HfTiAs (I4/mmm)

HfTiAs was derived from Ti2As (I4/mmm; itself a constructed crystal) by making a 1 + 1 superlattice of Ti and Hf (110) planes.

The geometry is from r2SCAN (VASP, 450 eV cutoff) under symmetry constraints. Values from PBEsol (GPAW) and the machine-learned potential PET-OMAD-S follow a separate relaxation.

Computing times, on virtual CPUs of a shared AMD EPYC server
Method | k-points | One run
r2SCAN (VASP) | 10×10×10 | not given
r2SCAN (GPAW) | 10×10×10 | 9.6 min on 8 CPUs
PBEsol (GPAW) | 10×10×10 | 3.2 min on 8 CPUs
MS1 (VASP) | 10×10×10 | not given
PET-OMAD-S | n/a | under 1 s on 1 CPU
PBEsol+DMFT (w2dynamics) | 10×10×10 | not given
One run is the wall time to compute the 6-atom cell from scratch, at fixed geometry with those k-points, plus any analysis of its bands, orbitals and charges, which differs between methods. DMFT's k-points and times are for primitive cells, which can have fewer atoms, and one run covers its bands and all the iterations of its loop.

The density of states is a broadened average over interpolated bands, and can be 20% or more from the value at the Fermi level itself.

Property | r2SCAN | PBEsol | PET-OMAD-S
Formation energy (eV/atom) | −0.708 | −0.671 | −0.674
Volume per atom (Å³) | 17.86 | 17.50 | 17.59
Density of states within 0.4 eV of E_F (states/eV per atom) | 0.72 | 0.77 | n/a

It has no band gap in r2SCAN, and the states at the Fermi level are mainly Ti d and Hf d. Dynamical mean-field theory (PBEsol+DMFT in w2dynamics; U = 3.7 eV and J = 0.57 eV on Ti d; a static U of 2 eV on As p) describes the paramagnet at 600 K. Such results depend on U and J, and some true Mott insulators stay metals. The paramagnet is a Fermi liquid. It has a mass enhancement of 1.2 and no large unscreened d moment.

At 0 K, PET-OMAD-S finds almost no stiffness against one strain.

The crystal is tetragonal (I4/mmm). Its primitive cell in JSON:
{"lattice_angstrom": [[0.9367, -2.5684, -2.7338], [0.9367, -2.5684, 2.7338], [-6.7367, -2.4569, 2.7338]], "species": ["Hf", "Hf", "Ti", "Ti", "As", "As"], "fractional": [[0.5, 0.0, 0.0], [0.0, 0.5, 0.0], [0.1764, 0.8236, 0.3527], [0.8236, 0.1764, 0.6473], [0.3558, 0.6442, 0.7115], [0.6442, 0.3558, 0.2885]]}